Relaxed structures from a DFT study of interstitial Ti in GaAl7N8 (Cm)

They can include metastable forms and reference structures, such as a clean host or a free molecule. Learned potentials proposed many of the starting structures, and made any amorphous part.

A periodic cell (Al56Ga8N64Ti, charge +1, atomic moments summing to 0.8 μB), relaxed in r2SCAN:
129
Lattice="-10.0192 -6.2314 0.0014 10.0192 -6.2314 -0.0014 -0.0004 -6.2314 10.7936" pbc="T T T"
Al -0.002 -9.355 0.015
N -6.909 -6.232 0.002
Al -4.987 -6.231 0.004
Al 5.008 -6.232 0
Al -0.002 -3.107 0.015
N -2.305 -6.231 0.063
Al -2.512 -10.919 0.901
N 0.614 -10.884 0.922
Al 2.513 -10.914 0.901
Al -2.65 -7.889 0.863
Al -7.507 -7.781 0.903
N -4.494 -7.805 0.939
Al 2.526 -7.812 0.927
Al 7.507 -7.775 0.9
N 5.608 -7.75 0.924
N -4.494 -4.657 0.939
Al 2.525 -4.652 0.927
N 5.608 -4.713 0.923
Al -2.65 -4.574 0.863
N 0.614 -1.579 0.921
N 0.655 -7.91 1.014
N 0.655 -4.552 1.012
Ti -0.825 -6.232 1.518
Al 0.005 -13.991 2.695
Al -4.997 -10.907 2.71
N -1.898 -10.904 2.695
Al 0.005 -10.936 2.696
N 3.103 -10.919 2.706
Al 4.985 -10.902 2.716
N -6.916 -7.776 2.707
Al -5.034 -7.792 2.717
N -1.864 -7.795 2.674
N 3.119 -7.794 2.719
Al 5.022 -7.788 2.709
N 8.122 -7.791 2.693
N -1.864 -4.669 2.674
N 3.119 -4.67 2.719
Al 0.128 -7.965 2.805
Al 0.127 -4.498 2.804
Al -2.484 -12.463 3.602
N 0.593 -12.463 3.598
Al 2.49 -12.463 3.601
N 0.675 -9.453 3.636
Al -2.509 -9.357 3.591
Al 2.563 -9.374 3.622
N 5.612 -9.352 3.597
Al -7.456 -9.322 3.622
N -4.407 -9.343 3.599
Al 7.511 -9.337 3.59
N -4.386 -6.232 3.557
Al -2.517 -6.232 3.643
N 0.567 -6.232 3.554
Al 2.511 -6.232 3.591
N 5.64 -6.231 3.564
N 0.675 -3.011 3.635
Ga -0.006 -15.568 5.429
N -1.892 -12.463 5.399
Al 0.015 -12.463 5.393
N 3.062 -12.463 5.397
Ga 5.01 -12.463 5.404
N -6.883 -9.35 5.408
Al -4.983 -9.354 5.405
Ga -0.006 -9.358 5.43
N -1.953 -9.349 5.392
N 3.136 -9.344 5.408
Al 5.037 -9.34 5.404
N 8.067 -9.345 5.39
N -1.891 -6.231 5.404
Al 0.008 -6.231 5.397
N 3.047 -6.231 5.389
Ga 5.008 -6.231 5.398
Al -2.497 -14.008 6.308
N 0.632 -13.995 6.296
Al 2.526 -14.03 6.296
Al -7.503 -10.901 6.303
N -4.386 -10.878 6.324
Al -2.497 -10.917 6.308
N 0.632 -10.931 6.296
Al 2.525 -10.896 6.295
N 5.647 -10.872 6.307
Al 7.532 -10.904 6.305
N -4.372 -7.822 6.309
Al -2.487 -7.79 6.306
N 0.619 -7.754 6.314
Al 2.516 -7.793 6.302
N 5.634 -7.815 6.323
N 0.619 -4.708 6.314
Al 0.011 -14.04 8.044
Al 0.011 -10.885 8.044
N 3.168 -14.057 8.072
N -1.883 -14.003 8.109
Al -10.01 -10.908 8.101
N -6.918 -10.899 8.096
Al -5.021 -10.905 8.094
N -1.883 -10.922 8.109
N 3.168 -10.869 8.071
Al 5.052 -10.885 8.084
N 8.127 -10.91 8.095
Al -4.968 -7.81 8.085
N -1.892 -7.784 8.097
Al 0.01 -7.785 8.1
N 3.101 -7.796 8.095
Al 4.998 -7.789 8.092
N 0.806 -12.462 8.678
Al 2.669 -12.463 8.901
Al -2.477 -15.577 8.987
N 0.587 -15.566 8.996
Al 2.495 -15.576 8.979
Al -7.491 -12.463 8.998
N -4.453 -12.463 8.975
Al -2.554 -12.462 9.009
N 5.592 -12.463 8.99
Al 7.505 -12.463 8.988
N -4.37 -9.36 8.956
N 0.587 -9.359 8.996
Al 2.495 -9.351 8.979
Al -2.477 -9.349 8.987
N 5.65 -9.334 8.955
N 0.627 -6.231 8.954
Ga 0.38 -12.463 10.437
N -1.915 -15.601 10.79
N 3.034 -15.576 10.778
Ga 4.969 -15.55 10.771
N 3.066 -12.463 10.778
N 8.061 -12.463 10.784
N 3.034 -9.35 10.778
Ga 4.968 -9.376 10.771
N -1.915 -9.325 10.79
Ga -0.002 -6.231 10.787

A periodic cell (Al56Ga8N64Ti, charge +3, atomic moments summing to 0.8 μB), relaxed in r2SCAN:
129
Lattice="-10.0192 -6.2314 0.0014 10.0192 -6.2314 -0.0014 -0.0004 -6.2314 10.7936" pbc="T T T"
N -1.957 -9.36 0.006
N 8.028 -6.251 0.001
N 3.072 -3.093 0.044
Al -7.394 -7.6 0.835
Al 3.465 -4.791 0.826
Al -2.534 -10.916 0.898
N 0.586 -10.891 0.921
Al 2.486 -10.862 0.907
Al -2.507 -7.782 0.914
N 0.592 -7.815 0.919
Al 2.491 -7.79 0.902
N 5.63 -7.81 0.946
Al 7.493 -7.815 0.919
N -4.416 -7.721 0.933
N -4.409 -4.698 0.931
Al -2.531 -4.677 0.902
N 5.447 -4.735 0.905
N 0.359 -4.616 0.943
N 0.663 -1.666 0.914
Ti 1.617 -3.461 1.613
Al -0.036 -14.001 2.725
N -1.959 -10.912 2.688
Al -0.033 -10.907 2.698
N 3.087 -10.913 2.692
Al 4.988 -10.906 2.702
N -6.95 -7.826 2.678
Al -5.014 -7.784 2.712
N -1.922 -7.792 2.703
Al -0.02 -7.812 2.702
N 3.086 -7.77 2.693
Al 4.982 -7.802 2.708
N 8.117 -7.817 2.698
N -2.009 -4.685 2.728
N 3.133 -4.623 2.7
Al -4.919 -10.909 2.816
Al -0.19 -4.779 2.814
N 0.685 -3.164 3.507
Al -2.492 -12.485 3.61
N 0.572 -12.469 3.588
Al 2.474 -12.446 3.601
N 0.6 -9.362 3.552
N -4.429 -9.328 3.625
Al -2.507 -9.341 3.608
Al 2.5 -9.348 3.598
N 5.563 -9.348 3.601
Al 7.446 -9.346 3.607
Al -2.559 -6.26 3.622
N 0.57 -6.255 3.607
N 5.633 -6.259 3.572
N -4.439 -6.24 3.566
Al 2.468 -6.24 3.595
Al -7.37 -9.312 3.799
N -1.902 -12.475 5.395
Al -0.004 -12.468 5.401
N 3.036 -12.471 5.393
Ga 4.988 -12.463 5.408
N -1.964 -9.357 5.397
Ga -0.01 -9.36 5.396
N 3.089 -9.351 5.396
Al 4.99 -9.352 5.398
N 8.071 -9.354 5.378
Ga 10.009 -9.36 5.419
Al -0.012 -6.252 5.415
N -1.913 -6.237 5.395
N 3.046 -6.226 5.384
Ga 5.001 -6.247 5.413
N -6.865 -9.342 5.512
Al -4.957 -9.346 5.455
Al -2.504 -14.024 6.299
N 0.615 -14.001 6.307
Al 2.502 -14.002 6.342
Al -7.514 -10.922 6.331
N -4.388 -10.892 6.324
Al -2.497 -10.924 6.302
N 0.611 -10.949 6.315
Al 2.5 -10.901 6.305
N 5.618 -10.872 6.309
Al 7.51 -10.915 6.294
N -4.384 -7.81 6.323
Al -2.497 -7.79 6.302
N 0.614 -7.768 6.31
Al 2.501 -7.799 6.297
N 5.621 -7.834 6.311
N 0.616 -4.716 6.31
N -1.894 -14.018 8.089
Al 0 -14.023 8.095
N 3.104 -14.018 8.106
N -6.919 -10.899 8.101
Al -5.022 -10.912 8.091
N -1.904 -10.913 8.096
Al -0.011 -10.921 8.078
N 3.115 -10.9 8.112
Al 5.016 -10.914 8.079
N 8.128 -10.913 8.084
Al -5.02 -7.801 8.076
N -1.89 -7.804 8.091
Al -0.002 -7.793 8.069
N 3.103 -7.797 8.105
Al 5.005 -7.785 8.074
Al 0.001 -4.675 8.093
N 5.644 -12.478 8.94
N -4.422 -9.351 8.948
N 5.645 -9.348 8.924
Al -2.47 -15.582 8.966
N 0.577 -15.582 8.996
Al 2.486 -15.575 8.99
N -4.421 -12.469 8.979
Al -2.523 -12.468 8.971
N 0.626 -12.459 8.966
Al 2.519 -12.466 8.986
Al 7.535 -12.475 8.951
Al -7.507 -12.449 8.963
Al -2.544 -9.354 8.951
N 0.586 -9.356 8.967
Al 2.482 -9.353 8.979
N 0.613 -6.246 8.959
Al -0.172 -9.318 10.642
Ga -4.905 -15.467 10.721
N 3.213 -12.561 10.737
Al 5.127 -12.632 10.692
N -6.882 -12.363 10.747
Al -0.022 -15.585 10.789
N 3.032 -15.566 10.791
N -1.991 -12.468 10.783
Ga -0.049 -12.5 10.764
Ga 9.995 -12.455 10.773
Al -4.974 -12.413 10.768
Ga -5.039 -9.371 10.785
N -1.992 -9.342 10.764

A periodic cell (Al28Ga4N32Ti, charge +4), relaxed in r2SCAN:
65
Lattice="-5.0094 -6.2314 -5.3961 5.0094 -6.2314 5.3961 -5.0098 -6.2314 5.3975" pbc="T T T"
Al -4.988 -7.765 -2.719
N -4.33 -9.289 -1.879
Al -7.511 -9.348 -1.846
Al -2.46 -9.342 -1.766
N -4.382 -6.237 -1.844
Al -2.492 -6.214 -1.784
N -6.967 -9.369 -0.052
Ga -5.03 -9.335 -0.072
Al -5.002 -6.235 -0.056
N -1.906 -9.348 0.028
N -1.958 -6.228 0.013
Al -0.086 -3.193 -0.008
N -1.936 -3.119 -0.048
Al -4.92 -12.475 0.069
Ga -0.233 -12.318 0.074
N 0.649 -4.638 0.837
N 0.686 -1.547 0.776
Al -7.519 -10.908 0.863
N -4.43 -10.903 0.905
Al -2.557 -10.882 0.875
N 0.615 -10.866 0.888
N -4.416 -7.761 0.864
Al -2.533 -7.782 0.889
N 0.591 -7.819 0.867
Al -2.527 -4.678 0.879
Al -5.21 -7.806 2.497
N -1.872 -14.036 2.637
N -1.853 -11 2.613
Al 0.073 -7.88 2.627
N -1.788 -4.561 2.599
Al 0.117 -4.523 2.585
Al -4.949 -14.024 2.745
N -6.895 -10.904 2.667
Al -5.009 -10.918 2.675
Al 0.043 -10.947 2.663
N -6.836 -14.011 2.803
N -1.922 -7.798 2.767
N -4.357 -12.437 3.54
Al -2.32 -9.532 3.51
N 0.589 -9.387 3.541
Al 2.421 -6.226 3.527
Al -1.599 -6.093 3.483
N -4.402 -15.612 3.579
Al -2.47 -12.505 3.559
Al 2.476 -9.373 3.557
N -4.344 -9.225 3.582
N -4.539 -6.287 3.559
N 0.408 -6.205 3.552
Ti -3.487 -7.545 4.365
N -1.972 -9.316 5.349
N -1.921 -6.316 5.333
N 2.906 -6.236 5.346
Al -5.015 -15.575 5.367
Ga -5.028 -12.466 5.359
N -1.892 -12.47 5.352
Ga 0.018 -9.373 5.379
Al -2.543 -14.027 6.205
Al -2.488 -10.93 6.248
N 0.594 -10.954 6.303
N 0.575 -7.792 6.328
Al 2.466 -7.824 6.281
Al -2.269 -7.843 6.477
N -2.031 -14.025 8.04
N -1.943 -10.909 8.072
Al -0.035 -10.88 8.055

A periodic cell (Al28Ga4N32Ti, charge +4), relaxed in r2SCAN:
65
Lattice="-5.0094 -6.2314 -5.3961 5.0094 -6.2314 5.3961 -5.0098 -6.2314 5.3975" pbc="T T T"
Al -4.987 -7.748 -2.733
N -4.378 -9.287 -1.834
Al -2.494 -9.309 -1.816
N -4.417 -6.199 -1.833
Al -2.531 -6.198 -1.826
N -1.825 -9.423 -0.065
N -1.76 -2.915 -0.123
Al -4.927 -12.441 0.049
N -6.919 -9.318 -0.016
Ga -4.981 -9.308 -0.004
N -6.815 -12.433 0.113
N -1.979 -6.25 0.071
Al -2.346 -7.984 0.845
Ti -1.608 -4.51 0.799
Al -7.455 -10.867 0.939
N -4.348 -10.878 0.913
Al -2.461 -10.911 0.883
N 0.684 -10.851 0.899
N 0.613 -7.828 0.923
N -4.285 -7.608 0.923
N 0.421 -4.579 0.888
N 0.701 -1.491 0.903
Al -3.415 -6.018 1.676
N -6.879 -13.989 2.744
Al -4.987 -13.996 2.681
N -1.869 -14.019 2.666
N -6.877 -10.873 2.74
Al -4.983 -10.872 2.681
N -1.859 -10.879 2.665
Al 0.033 -10.871 2.664
Al -5.037 -7.805 2.686
Al 0.034 -7.77 2.707
N -1.897 -7.72 2.663
N -1.905 -4.733 2.694
Al 0.124 -4.657 2.821
N -4.279 -6.172 3.425
N -4.371 -12.433 3.515
Al -2.48 -12.44 3.524
N -4.344 -9.304 3.522
Al 2.517 -9.297 3.53
N -4.399 -15.546 3.581
Al -2.513 -15.533 3.582
Al -2.456 -9.339 3.555
N 0.634 -9.323 3.557
N 0.606 -6.232 3.62
Al 2.506 -6.225 3.581
Al -2.334 -6.272 3.804
Ga -4.881 -12.561 5.314
Al -0.13 -12.416 5.261
Al -4.808 -9.136 5.279
N 3.117 -6.202 5.349
Ga -4.963 -18.626 5.381
Al -4.939 -15.597 5.374
N -1.994 -12.442 5.354
N -1.96 -9.315 5.382
Ga 0.038 -9.335 5.391
Al -2.503 -14.008 6.274
N 0.517 -10.976 6.336
Al -2.494 -10.874 6.262
N 0.66 -7.761 6.312
Al 2.537 -7.718 6.288
Al -2.428 -7.755 6.353
N -1.885 -13.976 8.047
N -1.995 -10.88 8.069
Al -0.132 -10.778 8.117

A periodic cell (Al28Ga4N32Ti, charge +4), relaxed in r2SCAN:
65
Lattice="-5.0094 -6.2314 -5.3961 5.0094 -6.2314 5.3961 -5.0098 -6.2314 5.3975" pbc="T T T"
Al -5.14 -7.67 -2.634
N -4.351 -9.354 -1.911
N -4.384 -6.226 -1.81
Al -2.498 -6.217 -1.81
Al -2.088 -9.338 -1.588
N -6.835 -12.344 -0.068
N -1.94 -12.461 0.003
Al -4.929 -12.404 -0.019
N -6.944 -9.347 -0.028
Ga -4.997 -9.35 0.027
Al -4.918 -6.307 -0.03
N -1.948 -6.232 0.005
N -1.975 -3.117 -0.016
N -1.805 -9.347 0.16
Al -7.485 -10.878 0.908
N -4.349 -10.914 0.913
N 0.651 -10.909 0.948
N -4.346 -7.787 0.914
N 0.65 -7.785 0.949
Al -2.555 -4.68 0.879
Al -2.469 -10.912 0.965
Al -2.468 -7.785 0.968
N 0.64 -4.589 0.955
N 0.668 -1.656 0.954
Ti 1.526 -3.15 1.792
N -6.918 -14.07 2.673
Al -4.958 -14.003 2.715
N -1.964 -14.031 2.676
N -6.889 -10.915 2.69
Al -5 -10.905 2.677
Al 0.008 -10.9 2.716
Al -5.002 -7.791 2.677
Al 0.008 -7.797 2.717
N -1.98 -4.666 2.677
N -1.887 -10.908 2.755
N -1.887 -7.788 2.756
Al -0.149 -4.802 2.772
Al 2.505 -9.345 3.548
N -4.483 -15.575 3.634
Al -2.55 -15.576 3.6
Al -2.516 -12.464 3.582
N -4.397 -12.449 3.573
N -4.418 -9.347 3.57
Al -2.526 -9.349 3.599
N 0.621 -9.348 3.553
N -4.399 -6.248 3.575
Al -2.52 -6.234 3.584
N 0.618 -6.241 3.593
Al 2.506 -6.243 3.588
Al -5.149 -9.345 5.24
N -1.816 -12.589 5.322
Ga -5.01 -18.666 5.392
Ga -5.012 -12.494 5.389
Ga 0.059 -9.333 5.367
Al -4.917 -15.578 5.496
N -1.975 -9.342 5.475
Al -2.046 -11.075 6.199
Al -2.168 -7.608 6.205
Al -2.477 -14.043 6.303
N 0.525 -10.957 6.307
Al 2.466 -7.782 6.277
N 0.555 -7.737 6.312
N -1.882 -14.006 8.086
Al 0.06 -10.92 8.122
N -1.907 -10.847 8.072

A periodic cell (Al28Ga4N32Ti, charge +2, atomic moments summing to 1.6 μB), relaxed in r2SCAN:
65
Lattice="-5.0094 -6.2314 -5.3961 5.0094 -6.2314 5.3961 -5.0098 -6.2314 5.3975" pbc="T T T"
Al -5.196 -7.827 -2.829
N -4.673 -9.356 -1.862
Al -2.431 -6.095 -1.907
N -4.429 -6.298 -1.849
Ti -3.385 -8.04 -1.037
Ga -5.197 -9.479 0.019
N -7.118 -9.372 -0.028
N -1.865 -9.361 0.017
N -2.003 -6.306 -0.045
Ga -0.025 -6.258 -0.014
N -1.918 -3.151 -0.033
Al 0.068 -9.376 0.085
N -4.417 -10.972 0.9
Al -7.567 -10.947 0.882
Al -2.525 -10.937 0.878
N 0.582 -10.94 0.918
N -4.393 -7.814 0.883
N 0.578 -7.821 0.936
Al -2.521 -4.703 0.854
N 0.571 -4.676 0.911
N 0.574 -1.623 0.883
Al -2.4 -7.814 1.08
Al -4.953 -13.96 2.624
N -2.053 -14.04 2.647
N -6.885 -10.847 2.633
N -6.884 -14.017 2.696
Al -4.993 -10.9 2.675
N -1.925 -10.927 2.683
Al -0.033 -10.94 2.685
Al -5.029 -7.841 2.688
Al 0.024 -7.815 2.733
N -1.995 -4.72 2.671
Al -0.072 -4.706 2.677
N -1.863 -7.829 2.796
Al -6.661 -15.721 3.52
Al -2.577 -15.614 3.544
N 0.616 -9.396 3.54
N -4.368 -6.316 3.545
N -4.609 -15.629 3.561
N -4.425 -12.455 3.551
Al -2.541 -12.471 3.571
N -4.417 -9.374 3.578
Al -2.526 -9.393 3.618
Al 2.505 -9.342 3.569
Al -2.496 -6.271 3.629
Al 2.478 -6.254 3.562
N 0.577 -6.235 3.578
N -1.945 -12.495 5.362
Al -0.071 -12.461 5.38
Al -5.025 -9.383 5.367
N -1.984 -9.389 5.412
Ga -0.041 -9.382 5.365
N -1.924 -6.256 5.417
Al -0.021 -6.257 5.368
N 3.029 -6.252 5.356
Ga 4.971 -6.275 5.357
N 0.616 -10.973 6.243
Al 2.456 -7.82 6.224
Al -2.547 -14.022 6.293
Al -2.545 -10.946 6.288
Al -2.545 -7.826 6.293
N 0.581 -7.79 6.254
Al 0.096 -11.073 7.999
N -1.811 -11.036 8.016
N -1.915 -14.036 8.066

A periodic cell (Al28Ga4N32Ti, charge +2, atomic moments summing to 1.7 μB), relaxed in r2SCAN:
65
Lattice="-5.0094 -6.2314 -5.3961 5.0094 -6.2314 5.3961 -5.0098 -6.2314 5.3975" pbc="T T T"
Al -4.875 -7.997 -2.612
N -4.458 -6.249 -1.865
N -4.34 -9.481 -1.797
Al -2.452 -9.399 -1.818
Al -2.522 -6.248 -1.828
Al -2.454 -3.099 -1.814
N -7.002 -9.361 -0.03
Ga -5.064 -9.383 -0.008
N -1.904 -9.349 -0.027
N -1.989 -6.251 -0.032
Ga -0.045 -6.249 -0.004
N -1.905 -3.147 -0.023
Al -2.606 -10.83 0.832
N -4.413 -7.791 0.849
N -4.458 -10.957 0.918
Al -7.515 -10.919 0.882
N 0.586 -10.902 0.913
Al -2.52 -7.807 0.866
N 0.599 -7.837 0.899
Al -2.518 -4.694 0.864
N 0.6 -4.662 0.9
N 0.584 -1.595 0.911
Ti -0.867 -12.479 1.726
Al -5.018 -7.827 2.613
N -6.957 -14.043 2.68
Al -5.052 -14.033 2.695
N -1.904 -14.047 2.686
N -6.955 -10.916 2.682
Al -5.05 -10.928 2.695
N -1.902 -10.909 2.684
N -1.896 -7.827 2.656
Al -0.006 -7.776 2.668
N -1.896 -4.669 2.655
Al -0.006 -4.72 2.669
Al 0.135 -10.73 2.788
N -4.323 -6.248 3.36
Al -2.43 -6.248 3.509
N -4.443 -15.602 3.564
Al -2.543 -15.614 3.569
N -4.437 -12.481 3.553
N -4.445 -9.358 3.565
Al -2.545 -9.345 3.569
N 0.668 -9.245 3.602
N 0.567 -6.248 3.583
Al 2.47 -6.249 3.55
Al -2.583 -12.48 3.672
Ga -4.788 -6.246 5.105
Al -5.019 -15.584 5.375
N -1.921 -12.481 5.4
Al -0.023 -12.48 5.369
Al -5.02 -9.378 5.377
N -1.994 -9.365 5.366
Ga -0.056 -9.347 5.393
N -1.955 -6.247 5.353
Al -0.031 -6.248 5.376
N 3.011 -6.248 5.37
N 0.598 -10.94 6.246
Al 2.402 -7.895 6.23
Al -2.525 -14.034 6.288
Al -2.524 -10.926 6.286
Al -2.507 -7.807 6.275
N 0.55 -7.771 6.314
Al -0.009 -10.901 8.009
N -1.892 -14.022 8.07
N -1.892 -10.94 8.069

A periodic cell (Al28Ga4N32Ti, atomic moments summing to 1.5 μB), relaxed in r2SCAN:
65
Lattice="-5.0094 -6.2314 -5.3961 5.0094 -6.2314 5.3961 -5.0098 -6.2314 5.3975" pbc="T T T"
Al -4.939 -7.803 -2.639
Al -2.297 -3.3 -1.977
N -4.36 -9.368 -1.821
Al -2.475 -9.335 -1.793
Al -2.499 -6.264 -1.804
N -4.391 -6.233 -1.797
Al -7.521 -9.365 -1.75
N -6.979 -9.364 0.043
N -1.901 -9.354 0.003
Al 0.003 -9.36 0.006
Ga -5.024 -9.335 0.004
N -1.992 -6.217 0.003
Ga -0.044 -6.21 0.033
N -1.913 -3.091 -0.009
Al 0.004 -3.124 0.004
Al -5.064 -12.447 0.066
N 0.596 -10.933 0.849
Al -7.537 -10.943 0.889
N -4.386 -10.895 0.899
Al -2.51 -10.917 0.892
Al -2.524 -7.795 0.884
N 0.577 -7.804 0.887
N -4.41 -7.744 0.905
Al -2.551 -4.636 0.888
N 0.571 -1.588 0.937
N 0.566 -4.638 0.954
N -4.167 -13.715 1.179
N -6.797 -11.064 2.622
Al 0.025 -10.949 2.635
N -6.892 -14.033 2.696
Al -4.932 -10.963 2.678
N -1.896 -10.92 2.7
Al -0.062 -7.855 2.652
Al -5.008 -7.777 2.675
N -1.943 -7.818 2.679
N -1.925 -4.664 2.701
Al -0.022 -4.67 2.718
Al -4.973 -13.98 2.77
N -1.79 -14.037 2.88
N 0.861 -9.448 3.187
N -4.389 -6.228 3.516
Al 2.58 -6.09 3.507
N -4.404 -15.57 3.617
N -4.472 -9.354 3.573
Al -2.562 -9.365 3.571
Al -2.495 -6.245 3.575
N 0.624 -6.201 3.57
Al -2.481 -12.458 3.659
N -4.36 -12.439 3.654
Ti 1.477 -7.923 4.569
Ga -5.011 -6.256 5.34
N -1.91 -12.464 5.448
Al -0.005 -12.441 5.397
N -2.141 -9.387 5.394
Ga -0.208 -9.311 5.355
N -1.939 -6.256 5.384
N 3.051 -6.257 5.362
Al -2.545 -14.027 6.321
Al -2.562 -10.927 6.311
N 0.569 -10.9 6.289
Al -2.539 -7.797 6.306
Al 2.685 -7.731 6.555
N -1.903 -14.003 8.121
Al 0.037 -10.866 8.071
N -1.853 -10.833 8.058

A periodic cell (Al28Ga4N32Ti, charge -1, atomic moments summing to 0.8 μB), relaxed in r2SCAN:
65
Lattice="-5.0094 -6.2314 -5.3961 5.0094 -6.2314 5.3961 -5.0098 -6.2314 5.3975" pbc="T T T"
Al -4.998 -7.792 -2.723
N -4.497 -6.232 -1.888
Al -2.449 -9.316 -1.774
N -4.331 -9.246 -1.759
Al -2.573 -6.232 -1.785
Al -2.449 -3.148 -1.774
N -6.919 -12.464 0.022
N -1.962 -12.464 0.014
Ga -0.011 -12.464 0.019
N -6.978 -9.361 -0.001
N -1.902 -9.371 0.013
Ga -5.058 -9.346 0.019
Al 0.008 -9.28 0.043
Al -4.76 -6.232 0.045
N -2.719 -6.232 0.039
Al 0.007 -3.185 0.043
N -1.902 -3.094 0.013
Al -7.526 -10.905 0.911
N -4.399 -10.931 0.859
Al -2.508 -10.907 0.903
N 0.612 -10.871 0.903
Al -2.621 -7.871 0.882
Al -2.621 -4.593 0.883
N 0.612 -1.593 0.903
N -4.498 -7.863 1.029
N 0.728 -7.921 1.057
N 0.728 -4.544 1.057
Ti -0.827 -6.232 1.487
Al -4.977 -14.029 2.636
Al -4.978 -10.899 2.636
N -1.858 -14.073 2.677
N -6.885 -13.998 2.7
N -6.885 -10.929 2.7
N -1.858 -10.854 2.677
Al 0.012 -10.905 2.673
N -1.871 -7.811 2.725
N -1.871 -4.654 2.725
Al 0.111 -7.946 2.796
Al -5.034 -7.808 2.775
Al 0.111 -4.519 2.796
N -4.125 -12.464 3.203
Al -2.52 -15.572 3.602
N -4.421 -15.545 3.624
Al -2.302 -12.464 3.568
N -4.421 -9.382 3.624
Al -2.52 -9.356 3.602
N 0.678 -9.45 3.637
N -4.387 -6.232 3.582
Al -2.511 -6.233 3.638
N 0.561 -6.232 3.572
Al 2.488 -6.232 3.612
Ga -4.939 -12.463 4.85
N -1.825 -12.464 5.406
Ga -0.049 -9.351 5.415
N -1.969 -9.335 5.395
Al -0.011 -6.233 5.387
Al -2.447 -14.005 6.326
Al -2.447 -10.922 6.326
Al -2.517 -7.791 6.307
N 0.611 -7.766 6.256
Al 2.502 -7.789 6.299
N 0.511 -10.833 6.425
N -1.903 -14.022 8.161
N -1.903 -10.906 8.161
Al -0.025 -10.888 8.171

A periodic cell (Al56Ga8N64Ti, charge +3, atomic moments summing to 0.8 μB), relaxed in r2SCAN:
129
Lattice="-10.0192 -6.2314 0.0014 10.0192 -6.2314 -0.0014 -0.0004 -6.2314 10.7936" pbc="T T T"
N -1.9 -9.357 0.014
Al -5 -6.242 0.002
N -1.957 -6.24 0.001
N 3.103 -6.226 0.006
Al 5.008 -6.232 0.007
N 8.064 -6.237 0.008
N -1.901 -3.122 0.009
Al 0 -3.119 0.005
N 3.049 -3.123 0
Ga 5.004 -3.121 0.001
N 0.664 -10.865 0.806
Al 2.556 -10.902 0.848
Al -2.505 -10.908 0.893
Al -7.515 -7.796 0.891
N -4.395 -7.766 0.926
Al -2.508 -7.795 0.899
N 0.6 -7.825 0.919
Al 2.493 -7.781 0.893
N 5.614 -7.758 0.927
Al 7.502 -7.811 0.885
N -4.4 -4.711 0.92
Al -2.507 -4.679 0.905
Al 2.487 -4.678 0.9
N 5.633 -4.709 0.941
N 0.598 -4.643 0.923
N 0.608 -1.581 0.933
Al 0.13 -10.878 2.501
N 3.102 -10.886 2.673
N -6.911 -7.805 2.69
Al -5.013 -7.804 2.685
N -1.916 -7.795 2.706
Al -0.018 -7.773 2.686
N 3.06 -7.79 2.694
Al 4.945 -7.813 2.676
N 8.1 -7.817 2.688
Al 9.993 -7.798 2.695
Al -5.002 -4.666 2.685
N -1.921 -4.682 2.707
Al -0.016 -4.67 2.697
N 3.072 -4.673 2.694
Al 4.951 -4.672 2.685
N -1.838 -10.943 2.763
Al -2.678 -12.574 3.484
Al 2.589 -12.459 3.485
N 5.524 -6.243 3.537
N 0.611 -12.407 3.597
Al -7.528 -9.357 3.591
N -4.426 -9.364 3.598
N 0.583 -9.384 3.578
Al 7.483 -9.368 3.589
Al -2.561 -9.312 3.566
Al 2.52 -9.338 3.586
N 5.577 -9.344 3.593
N -4.439 -6.238 3.571
Al -2.516 -6.231 3.599
N 0.568 -6.235 3.604
Al 2.474 -6.227 3.59
N 0.599 -3.099 3.567
Ti -0.9 -11.203 4.695
N 2.891 -12.484 5.406
N -2.118 -12.421 5.368
N -6.907 -9.387 5.378
Al -5.033 -9.364 5.384
N -1.908 -9.42 5.399
N 3.086 -9.311 5.391
Al 5.006 -9.334 5.389
N 8.036 -9.337 5.395
Ga 9.989 -9.35 5.395
Ga -5.018 -6.244 5.405
N -1.929 -6.245 5.401
Al -0.02 -6.173 5.395
N 3.037 -6.22 5.386
Ga 4.97 -6.236 5.401
Al 0.934 -12.582 5.459
Ga 0.137 -9.124 5.461
Al -2.548 -14.039 6.321
Al -7.532 -10.916 6.309
N -4.487 -10.865 6.349
N 0.621 -10.9 6.268
N 5.571 -10.881 6.314
Al 7.492 -10.91 6.309
N -4.419 -7.839 6.314
Al -2.513 -7.786 6.316
N 5.589 -7.821 6.326
Al 2.548 -7.741 6.331
N 0.596 -4.686 6.319
Al 2.616 -14.175 6.397
N 0.714 -14.092 6.377
Al 2.591 -10.809 6.353
N 0.649 -7.64 6.378
Al -2.675 -10.875 6.465
Al -0.007 -17.128 8.097
Al -5.015 -14.024 8.119
N -1.899 -14.008 8.083
Al -0.003 -14.017 8.103
N 3.155 -14.033 8.143
N -6.944 -10.9 8.107
Al -5.062 -10.906 8.141
N -1.903 -10.914 8.128
Al -0.011 -10.907 8.105
N 3.116 -10.895 8.116
Al 5.02 -10.902 8.122
N 8.108 -10.908 8.092
Al -4.978 -7.798 8.132
N -1.909 -7.795 8.096
Al -0.011 -7.769 8.137
N 3.111 -7.792 8.113
N 0.632 -12.456 8.934
Al -2.489 -15.579 8.995
N 0.584 -15.566 8.983
Al 2.484 -15.581 9.008
Al -7.511 -12.465 9.002
N -4.423 -12.462 8.996
Al -2.525 -12.476 9.01
Al 2.529 -12.464 9.006
N 5.609 -12.46 9.002
Al 7.505 -12.457 8.993
N -4.375 -9.361 8.962
Al -2.49 -9.346 9.023
N 0.585 -9.347 8.984
Al 2.492 -9.339 9.006
N 5.639 -9.346 8.963
N 0.615 -6.223 8.956
Al -0.001 -15.554 10.754
N 3.064 -15.564 10.786
N -6.904 -12.476 10.793
Ga -0.008 -12.457 10.782
Ga -5.009 -9.345 10.791
Ga -0.01 -6.252 10.765
